Relaxed surfaces of NiPt4Ru (P3m1)

Miller indices refer to the conventional cell with roughly a = 2.7 Å, c = 13.3 Å. A slab's termination, or an adsorbate's site, needn't be the most stable one. Unless it was free, the lattice is the bulk crystal's, which may come from another functional.

A (0001) slab (2 Ni, 8 Pt and 2 Ru atoms, net moment 0.3 μB), relaxed in RPBE with the first 6 atoms held:
12
Lattice="2.7743 0 0 -1.3871 2.4026 0 0 0 38.8896" pbc="T T F"
Pt 1.387 0.801 5.968
Pt 0 0 8.357
Ru 0 1.602 10.536
Pt 1.387 0.801 12.778
Ni 0 0 14.906
Pt 0 1.602 16.994
Pt 1.387 0.801 19.393
Pt 0 0 21.773
Ru 0 1.602 23.966
Pt 1.387 0.801 26.212
Ni 0 0 28.337
Pt 0 1.602 30.427

A (0001) slab with O added as an adsorbate (14 Ni, 1 O, 56 Pt and 14 Ru atoms, net moment 2 μB), relaxed in RPBE with the first 42 atoms held:
85
Lattice="-1.3871 7.2077 0 -6.9357 2.4026 0 0 0 38.8896" pbc="T T F"
Pt -2.774 1.602 5.962
Pt -6.936 4.004 5.962
Pt -4.161 4.004 5.962
Pt -1.387 4.004 5.962
Pt -5.549 6.407 5.962
Pt -2.774 6.407 5.962
Pt -6.936 8.809 5.962
Ni 0 0 8.054
Ni -4.161 2.403 8.054
Ni -1.387 2.403 8.054
Ni -5.549 4.805 8.054
Ni -2.774 4.805 8.054
Ni -6.936 7.208 8.054
Ni -4.161 7.208 8.054
Pt -1.387 0.801 10.176
Pt -5.549 3.203 10.176
Pt -2.774 3.203 10.176
Pt -6.936 5.606 10.176
Pt -4.161 5.606 10.176
Pt -1.387 5.606 10.176
Pt -5.549 8.009 10.176
Ru -2.774 1.602 12.418
Ru -6.936 4.004 12.418
Ru -4.161 4.004 12.418
Ru -1.387 4.004 12.418
Ru -5.549 6.407 12.418
Ru -2.774 6.407 12.418
Ru -6.936 8.809 12.418
Pt 0 0 14.612
Pt -4.161 2.403 14.612
Pt -1.387 2.403 14.612
Pt -5.549 4.805 14.612
Pt -2.774 4.805 14.612
Pt -6.936 7.208 14.612
Pt -4.161 7.208 14.612
Pt -1.387 0.801 16.994
Pt -5.549 3.203 16.994
Pt -2.774 3.203 16.994
Pt -6.936 5.606 16.994
Pt -4.161 5.606 16.994
Pt -1.387 5.606 16.994
Pt -5.549 8.009 16.994
Pt -2.779 1.599 19.395
Pt -6.941 4.003 19.397
Pt -4.166 4.002 19.397
Pt -1.392 4.002 19.395
Pt -5.554 6.405 19.395
Pt -2.78 6.405 19.395
Pt -6.941 8.807 19.397
Ni -4.171 2.397 21.485
Ni -1.398 2.398 21.486
Ni -5.552 4.801 21.485
Ni -2.781 4.806 21.486
Ni -6.94 7.202 21.486
Ni -4.169 7.205 21.485
Ni -1.396 7.208 21.485
Pt -1.398 0.797 23.619
Pt -5.558 3.199 23.614
Pt -2.782 3.199 23.612
Pt -6.946 5.604 23.611
Pt -4.171 5.602 23.619
Pt -1.398 5.6 23.612
Pt -5.558 8.003 23.619
Ru -2.796 1.6 25.858
Ru -6.934 3.999 25.852
Ru -4.18 3.989 25.852
Ru -1.398 3.999 25.866
Ru -5.557 6.391 25.857
Ru -2.777 6.41 25.857
Ru -6.952 8.816 25.852
Pt -1.396 2.391 28.037
Pt -2.793 4.801 28.037
Pt -6.943 7.208 28.037
Pt -4.173 7.202 28.027
Pt -4.15 2.416 28.063
Pt -5.589 4.81 28.063
Pt -1.394 7.172 28.063
Pt -1.406 0.785 30.413
Pt -5.562 3.198 30.431
Pt -4.18 5.61 30.414
Pt -5.549 8.003 30.413
Pt -2.854 3.15 30.491
Pt -6.875 5.566 30.492
Pt -1.407 5.682 30.491
O -1.401 3.998 31.675

A (0001) slab with OH added as an adsorbate (1 H, 14 Ni, 1 O, 56 Pt and 14 Ru atoms, net moment 2.1 μB), relaxed in RPBE with the first 42 atoms held:
86
Lattice="-1.3871 7.2077 0 -6.9357 2.4026 0 0 0 38.8896" pbc="T T F"
Pt -2.774 1.602 5.962
Pt -6.936 4.004 5.962
Pt -4.161 4.004 5.962
Pt -1.387 4.004 5.962
Pt -5.549 6.407 5.962
Pt -2.774 6.407 5.962
Pt -6.936 8.809 5.962
Ni 0 0 8.054
Ni -4.161 2.403 8.054
Ni -1.387 2.403 8.054
Ni -5.549 4.805 8.054
Ni -2.774 4.805 8.054
Ni -6.936 7.208 8.054
Ni -4.161 7.208 8.054
Pt -1.387 0.801 10.176
Pt -5.549 3.203 10.176
Pt -2.774 3.203 10.176
Pt -6.936 5.606 10.176
Pt -4.161 5.606 10.176
Pt -1.387 5.606 10.176
Pt -5.549 8.009 10.176
Ru -2.774 1.602 12.418
Ru -6.936 4.004 12.418
Ru -4.161 4.004 12.418
Ru -1.387 4.004 12.418
Ru -5.549 6.407 12.418
Ru -2.774 6.407 12.418
Ru -6.936 8.809 12.418
Pt 0 0 14.612
Pt -4.161 2.403 14.612
Pt -1.387 2.403 14.612
Pt -5.549 4.805 14.612
Pt -2.774 4.805 14.612
Pt -6.936 7.208 14.612
Pt -4.161 7.208 14.612
Pt -1.387 0.801 16.994
Pt -5.549 3.203 16.994
Pt -2.774 3.203 16.994
Pt -6.936 5.606 16.994
Pt -4.161 5.606 16.994
Pt -1.387 5.606 16.994
Pt -5.549 8.009 16.994
Pt -2.775 1.602 19.395
Pt -6.935 4.005 19.398
Pt -4.161 4.004 19.398
Pt -1.387 4.005 19.394
Pt -5.548 6.407 19.395
Pt -2.774 6.408 19.395
Pt -6.937 8.81 19.398
Ni -0.001 0.001 21.488
Ni -4.161 2.401 21.488
Ni -1.389 2.406 21.484
Ni -5.548 4.806 21.488
Ni -2.77 4.806 21.484
Ni -6.936 7.205 21.484
Ni -4.162 7.208 21.484
Pt -1.384 0.802 23.613
Pt -5.548 3.205 23.622
Pt -2.774 3.206 23.618
Pt -6.936 5.605 23.617
Pt -4.161 5.605 23.612
Pt -1.385 5.607 23.618
Pt -5.549 8.011 23.613
Ru -2.773 1.601 25.852
Ru -6.932 4.004 25.876
Ru -4.163 4.002 25.876
Ru -1.386 4.005 25.859
Ru -5.546 6.414 25.851
Ru -2.777 6.408 25.854
Ru -6.935 8.816 25.874
Pt -1.391 2.402 28.032
Pt -2.771 4.809 28.032
Pt -6.932 7.205 28.031
Pt -4.159 7.208 28.021
Pt -6.924 2.408 28.067
Pt -4.171 2.411 28.07
Pt -5.549 4.798 28.061
Pt -1.398 0.786 30.402
Pt -2.754 3.196 30.407
Pt -6.944 5.607 30.407
Pt -4.154 5.61 30.406
Pt -1.388 5.579 30.403
Pt -5.533 7.986 30.403
Pt -5.543 3.192 30.52
O -5.572 3.115 32.532
H -5.274 3.99 32.842

A (0001) slab with OH added as an adsorbate (1 H, 14 Ni, 1 O, 56 Pt and 14 Ru atoms, net moment 1.6 μB), relaxed in RPBE with the first 42 atoms held:
86
Lattice="-1.3871 7.2077 0 -6.9357 2.4026 0 0 0 38.8896" pbc="T T F"
Pt -1.387 0.801 5.968
Pt -5.549 3.203 5.968
Pt -2.774 3.203 5.968
Pt -6.936 5.606 5.968
Pt -4.161 5.606 5.968
Pt -1.387 5.606 5.968
Pt -5.549 8.009 5.968
Pt 0 0 8.357
Pt -4.161 2.403 8.357
Pt -1.387 2.403 8.357
Pt -5.549 4.805 8.357
Pt -2.774 4.805 8.357
Pt -6.936 7.208 8.357
Pt -4.161 7.208 8.357
Ru -2.774 1.602 10.536
Ru -6.936 4.004 10.536
Ru -4.161 4.004 10.536
Ru -1.387 4.004 10.536
Ru -5.549 6.407 10.536
Ru -2.774 6.407 10.536
Ru -6.936 8.809 10.536
Pt -1.387 0.801 12.778
Pt -5.549 3.203 12.778
Pt -2.774 3.203 12.778
Pt -6.936 5.606 12.778
Pt -4.161 5.606 12.778
Pt -1.387 5.606 12.778
Pt -5.549 8.009 12.778
Ni 0 0 14.906
Ni -4.161 2.403 14.906
Ni -1.387 2.403 14.906
Ni -5.549 4.805 14.906
Ni -2.774 4.805 14.906
Ni -6.936 7.208 14.906
Ni -4.161 7.208 14.906
Pt -2.774 1.602 16.994
Pt -6.936 4.004 16.994
Pt -4.161 4.004 16.994
Pt -1.387 4.004 16.994
Pt -5.549 6.407 16.994
Pt -2.774 6.407 16.994
Pt -6.936 8.809 16.994
Pt -1.384 0.796 19.396
Pt -5.545 3.198 19.395
Pt -2.771 3.198 19.395
Pt -6.932 5.601 19.395
Pt -4.158 5.601 19.395
Pt -1.384 5.601 19.395
Pt -5.545 8.004 19.395
Pt -4.155 2.392 21.78
Pt -1.381 2.395 21.78
Pt -5.541 4.795 21.78
Pt -2.768 4.796 21.782
Pt -6.929 7.199 21.78
Pt -4.156 7.198 21.78
Pt -8.318 9.6 21.78
Ru -2.764 1.591 23.976
Ru -6.929 3.994 23.971
Ru -4.159 3.993 23.975
Ru -1.378 3.991 23.976
Ru -5.545 6.394 23.975
Ru -2.766 6.4 23.977
Ru -6.931 8.803 23.976
Pt -1.381 0.79 26.226
Pt -5.54 3.192 26.226
Pt -2.763 3.193 26.225
Pt -6.928 5.597 26.226
Pt -4.155 5.592 26.223
Pt -1.382 5.6 26.226
Pt -5.541 7.997 26.218
Ni -4.148 2.386 28.336
Ni -2.767 4.792 28.335
Ni -6.933 7.203 28.336
Ni -4.16 7.189 28.336
Ni -1.32 2.362 28.37
Ni -6.928 2.463 28.376
Ni -5.592 4.765 28.363
Pt -2.783 1.581 30.411
Pt -4.145 3.99 30.415
Pt -1.393 3.995 30.415
Pt -5.542 6.401 30.416
Pt -2.775 6.376 30.415
Pt -6.924 8.783 30.416
Pt -6.932 3.983 30.551
O -7.024 3.97 32.579
H -6.142 4.228 32.905

A (0001) slab with OH added as an adsorbate (1 H, 14 Ni, 1 O, 56 Pt and 14 Ru atoms, net moment 1.6 μB), relaxed in RPBE with the first 42 atoms held:
86
Lattice="-1.3871 7.2077 0 -6.9357 2.4026 0 0 0 38.8896" pbc="T T F"
Pt -1.387 0.801 5.968
Pt -5.549 3.203 5.968
Pt -2.774 3.203 5.968
Pt -6.936 5.606 5.968
Pt -4.161 5.606 5.968
Pt -1.387 5.606 5.968
Pt -5.549 8.009 5.968
Pt 0 0 8.357
Pt -4.161 2.403 8.357
Pt -1.387 2.403 8.357
Pt -5.549 4.805 8.357
Pt -2.774 4.805 8.357
Pt -6.936 7.208 8.357
Pt -4.161 7.208 8.357
Ru -2.774 1.602 10.536
Ru -6.936 4.004 10.536
Ru -4.161 4.004 10.536
Ru -1.387 4.004 10.536
Ru -5.549 6.407 10.536
Ru -2.774 6.407 10.536
Ru -6.936 8.809 10.536
Pt -1.387 0.801 12.778
Pt -5.549 3.203 12.778
Pt -2.774 3.203 12.778
Pt -6.936 5.606 12.778
Pt -4.161 5.606 12.778
Pt -1.387 5.606 12.778
Pt -5.549 8.009 12.778
Ni 0 0 14.906
Ni -4.161 2.403 14.906
Ni -1.387 2.403 14.906
Ni -5.549 4.805 14.906
Ni -2.774 4.805 14.906
Ni -6.936 7.208 14.906
Ni -4.161 7.208 14.906
Pt -2.774 1.602 16.994
Pt -6.936 4.004 16.994
Pt -4.161 4.004 16.994
Pt -1.387 4.004 16.994
Pt -5.549 6.407 16.994
Pt -2.774 6.407 16.994
Pt -6.936 8.809 16.994
Pt -1.377 0.8 19.395
Pt -5.539 3.202 19.397
Pt -2.764 3.203 19.397
Pt -6.925 5.605 19.396
Pt -4.151 5.605 19.397
Pt -1.376 5.605 19.396
Pt -5.538 8.008 19.396
Pt -6.917 2.399 21.781
Pt -4.143 2.401 21.782
Pt -1.367 2.401 21.78
Pt -5.527 4.803 21.783
Pt -2.755 4.801 21.783
Pt -6.915 7.205 21.782
Pt -4.142 7.208 21.781
Ru -2.749 1.597 23.975
Ru -6.916 4 23.972
Ru -4.141 4.001 23.986
Ru -1.367 4.005 23.981
Ru -5.524 6.402 23.979
Ru -2.751 6.405 23.973
Ru -6.915 8.808 23.978
Pt -1.371 0.8 26.224
Pt -5.529 3.199 26.226
Pt -2.749 3.208 26.234
Pt -6.913 5.604 26.218
Pt -4.144 5.598 26.233
Pt -1.367 5.606 26.227
Pt -5.523 8.006 26.223
Ni -0.004 0.009 28.35
Ni -4.137 2.418 28.321
Ni -1.318 2.401 28.35
Ni -6.908 7.196 28.333
Ni -5.604 4.763 28.383
Ni -2.749 4.886 28.388
Ni -4.114 7.161 28.355
Pt -2.774 1.61 30.376
Pt -4.113 4.006 30.419
Pt -1.349 3.991 30.429
Pt -5.521 6.388 30.427
Pt -6.864 8.784 30.389
Pt -6.889 3.989 30.517
Pt -2.721 6.389 30.52
O -0.642 0.384 32.291
H -1.439 0.835 32.632
